Relaxed crystal structures

YPd3Pt2 (P6/mmm), relaxed in r2SCAN:
{"group": "P6/mmm", "cell": {"a": 5.269, "c": 4.452}, "sites": [["Y", "1a", 0, 0, 0], ["Pt", "2c", "1/3", "2/3", 0], ["Pd", "3g", 0.5, 0, 0.5]]}

Y5Pd14 (P4/m), relaxed in r2SCAN:
{"group": "P4/m", "cell": {"a": 9.06, "c": 4.138}, "sites": [["Y", "1c", 0.5, 0.5, 0], ["Y", "4j", 0.294, 0.0985, 0], ["Pd", "4j", 0.1985, 0.4015, 0], ["Pd", "4k", 0.0983, 0.1981, 0.5], ["Pd", "4k", 0.3982, 0.2987, 0.5], ["Pd", "2f", 0, 0.5, 0.5]]}

Y5Pd13 (Pm), relaxed in r2SCAN:
{"group": "Pm", "cell": {"a": 8.99, "b": 4.093, "c": 9.064, "beta": 88.44}, "sites": [["Y", "1a", 0.5, 0, 0.5], ["Y", "1a", 0.2862, 0, 0.1072], ["Y", "1a", 0.9086, 0, 0.2842], ["Y", "1a", 0.6967, 0, 0.8985], ["Y", "1a", 0.0917, 0, 0.7104], ["Pd", "1a", 0.1967, 0, 0.4046], ["Pd", "1a", 0.5976, 0, 0.1973], ["Pd", "1a", 0.8, 0, 0.5904], ["Pd", "1a", 0.3912, 0, 0.8063], ["Pd", "1b", 0.8058, 0.5, 0.0907], ["Pd", "1b", 0.8926, 0.5, 0.7946], ["Pd", "1b", 0.1809, 0.5, 0.9135], ["Pd", "1b", 0.3929, 0.5, 0.302], ["Pd", "1b", 0.7063, 0.5, 0.3905], ["Pd", "1b", 0.5952, 0.5, 0.6994], ["Pd", "1b", 0.294, 0.5, 0.6052], ["Pd", "1b", 0.0014, 0.5, 0.4924], ["Pd", "1b", 0.4877, 0.5, 0.0026]]}

Y5Pd14 (C2/m), relaxed in r2SCAN:
{"group": "C2/m", "cell": {"a": 17.476, "b": 5.755, "c": 7.061, "beta": 106.69}, "sites": [["Y", "2b", 0, 0.5, 0], ["Y", "4i", 0.7009, 0, 0.7983], ["Y", "4i", 0.0966, 0, 0.3841], ["Pd", "4i", 0.1977, 0, 0.7945], ["Pd", "4i", 0.4008, 0, 0.6063], ["Pd", "8j", 0.1499, 0.2509, 0.0962], ["Pd", "8j", 0.0509, 0.2499, 0.6981], ["Pd", "4f", 0.25, 0.25, 0.5]]}

Y5Pd14 (P-1), relaxed in r2SCAN:
{"group": "P-1", "cell": {"a": 5.784, "b": 7.071, "c": 9.077, "alpha": 75.04, "beta": 71.75, "gamma": 89.11}, "sites": [["Y", "1a", 0, 0, 0], ["Y", "2i", 0.2104, 0.7904, 0.5987], ["Y", "2i", 0.4065, 0.5992, 0.2068], ["Pd", "1d", 0.5, 0, 0], ["Pd", "1g", 0, 0.5, 0.5], ["Pd", "2i", 0.0945, 0.397, 0.8], ["Pd", "2i", 0.0986, 0.8994, 0.3021], ["Pd", "2i", 0.1984, 0.3015, 0.1009], ["Pd", "2i", 0.2933, 0.1973, 0.4017], ["Pd", "2i", 0.304, 0.6972, 0.9005], ["Pd", "2i", 0.3965, 0.0968, 0.6997]]}

Y3Pd8Si8 (P4/mmm), relaxed in r2SCAN:
{"group": "P4/mmm", "cell": {"a": 5.79, "c": 9.981}, "sites": [["Y", "1c", 0.5, 0.5, 0], ["Y", "2e", 0, 0.5, 0.5], ["Pd", "8r", 0.2504, 0.2504, 0.2487], ["Si", "2g", 0, 0, 0.3835], ["Si", "2h", 0.5, 0.5, 0.3831], ["Si", "4i", 0, 0.5, 0.1161]]}

Y5Ni6Pd6 (Imm2), relaxed in r2SCAN:
{"group": "Imm2", "cell": {"a": 5.089, "b": 16.147, "c": 7.224}, "sites": [["Y", "4d", 0, 0.3281, 0], ["Y", "4d", 0, 0.1342, 0.1975], ["Y", "2b", 0, 0.5, 0.2757], ["Pd", "4d", 0, 0.418, 0.6242], ["Pd", "4d", 0, 0.2512, 0.6154], ["Pd", "4d", 0, 0.0844, 0.6211], ["Ni", "8e", 0.242, 0.3291, 0.3597], ["Ni", "4c", 0.2666, 0, 0.3889]]}

Y4Pd7Pt8 (P4/m), relaxed in r2SCAN:
{"group": "P4/m", "cell": {"a": 9.013, "c": 4.052}, "sites": [["Y", "4j", 0.1953, 0.4052, 0], ["Pd", "1c", 0.5, 0.5, 0], ["Pt", "4j", 0.2771, 0.0951, 0], ["Pt", "4k", 0.0921, 0.1887, 0.5], ["Pd", "4k", 0.3932, 0.3008, 0.5], ["Pd", "2f", 0, 0.5, 0.5]]}

Y3Pd7Si9 (C2), relaxed in r2SCAN:
{"group": "C2", "cell": {"a": 11.657, "b": 11.634, "c": 5.729, "beta": 120.26}, "sites": [["Y", "4c", 0.2549, 0.75, 0.0048], ["Y", "2a", 0, 0.5021, 0], ["Si", "2b", 0, 0.1141, 0.5], ["Pd", "2b", 0, 0.3863, 0.5], ["Pd", "2b", 0, 0.6344, 0.5], ["Pd", "2b", 0, 0.8843, 0.5], ["Pd", "4c", 0.2523, 0.1296, 0.5064], ["Pd", "4c", 0.2538, 0.875, 0.4988], ["Si", "4c", 0.3066, 0.0055, 0.2395], ["Si", "4c", 0.8017, -0.0013, 0.2274], ["Si", "4c", 0.0558, 0.2484, 0.2389], ["Si", "4c", 0.0592, 0.7585, 0.2349]]}

LaY4Pd14 (P-1), relaxed in r2SCAN:
{"group": "P-1", "cell": {"a": 5.813, "b": 7.108, "c": 9.124, "alpha": 75.05, "beta": 71.81, "gamma": 89.17}, "sites": [["La", "1a", 0, 0, 0], ["Y", "2i", 0.2098, 0.7908, 0.5984], ["Y", "2i", 0.4047, 0.5961, 0.2098], ["Pd", "1d", 0.5, 0, 0], ["Pd", "1g", 0, 0.5, 0.5], ["Pd", "2i", 0.0966, 0.4018, 0.7974], ["Pd", "2i", 0.0989, 0.8971, 0.306], ["Pd", "2i", 0.2011, 0.3052, 0.1016], ["Pd", "2i", 0.2936, 0.1964, 0.4014], ["Pd", "2i", 0.3075, 0.6939, 0.8993], ["Pd", "2i", 0.4008, 0.0992, 0.6954]]}
